Relaxed structures from a DFT study of the aqueous cleavage of the Si-Ge bond of Si(OH)3-GeH3 (a cluster model of SiGe) by OH⁻; 3 further explicit waters

They can include metastable forms and fragments. Learned potentials proposed many of the starting structures.

The reactants' complex (1 Ge, 13 H, 7 O and 1 Si atoms, charge -1, singlet), relaxed in B3LYP-D4 in a continuum of water:
22
pbc="F F F"
O 1.552 0.845 -1.694
Si 0.148 0.342 -0.965
O -0.96 0.575 -2.178
O -0.196 1.092 0.401
Ge 0.316 -2.012 -0.526
O 3.598 0.886 0.155
O -3.501 0.104 -1.213
O 1.753 1.224 2.137
O -2.621 0.705 1.298
H 2.341 0.859 -1.099
H -1.897 0.401 -1.915
H -2.595 -0.06 1.892
H -0.997 -2.599 0.056
H 1.411 -2.34 0.523
H 0.65 -2.888 -1.763
H 3.013 0.971 0.953
H -3.715 -0.84 -1.266
H 0.964 1.159 1.503
H 1.67 0.458 2.726
H 4.004 0.009 0.233
H -1.662 0.844 1.001
H -3.278 0.264 -0.259

The products' complex (1 Ge, 13 H, 7 O and 1 Si atoms, charge -1, singlet), relaxed in B3LYP-D4 in a continuum of water:
22
pbc="F F F"
O -1.485 1.576 0.228
Si -1.704 0.109 -0.505
O -2.391 -0.857 0.666
O -2.916 0.246 -1.638
Ge 1.405 -0.893 2.125
O -0.403 -0.488 -1.179
O 1.846 0.772 -1.387
O 0.203 -3.039 -0.936
O 0.666 3.071 -0.585
H 0.491 3.605 -1.374
H -1.823 -1.067 1.422
H -3.744 0.651 -1.343
H 0.852 0.535 1.996
H 2.435 -1.154 1.013
H 2.086 -1.058 3.497
H -0.042 -2.066 -1.016
H 0.973 0.256 -1.295
H 2.418 0.419 -0.688
H 0.254 -1.908 2.006
H 0.43 -3.149 -0.001
H -0.744 2.145 -0.095
H 1.194 2.293 -0.911

An intermediate (1 Ge, 13 H, 7 O and 1 Si atoms, charge -1, singlet), relaxed in B3LYP-D4 in a continuum of water:
22
pbc="F F F"
O -1.101 -0.713 1.016
Si -0.802 -0.676 -0.665
O 0.638 0.026 -1.268
O -1.924 -1.248 -1.796
Ge -1.773 1.65 -0.617
O -0.076 -2.279 -0.537
O 2.131 -2.131 1.163
O 1.926 1.99 0.155
O 1.202 0.353 2.319
H -0.944 -1.591 1.403
H 1.355 -0.619 -1.385
H -2.521 -0.578 -2.157
H -1.701 2.488 -1.94
H -1.12 2.624 0.419
H -3.293 1.761 -0.251
H 0.054 -2.729 -1.383
H 1.921 -1.287 1.614
H 1.383 -2.249 0.531
H 1.353 2.772 0.176
H 1.441 1.346 -0.417
H 1.527 1 1.653
H 0.325 0.09 1.967

An intermediate (1 Ge, 13 H, 7 O and 1 Si atoms, charge -1, singlet), relaxed in B3LYP-D4 in a continuum of water:
22
pbc="F F F"
O 0.556 -0.457 2.732
Si -0.649 -0.429 1.631
O -1.985 -1.064 2.341
O -1.106 1.071 1.185
Ge -2.086 -0.838 -2.312
O 2.931 0.46 1.805
O -0.135 -1.289 0.324
O 2.037 0.068 -0.775
O 0.005 1.966 -1.119
H 1.445 -0.115 2.448
H -1.901 -1.911 2.802
H -0.712 1.445 0.352
H -2.103 -1.472 -3.78
H -1.783 0.655 -2.836
H -3.668 -0.613 -2.244
H 2.754 0.384 0.838
H -0.747 -1.276 -0.479
H 3.037 1.41 1.969
H 2.553 -0.362 -1.474
H 1.351 -0.583 -0.499
H 0.801 1.388 -1.135
H -0.595 1.56 -1.775
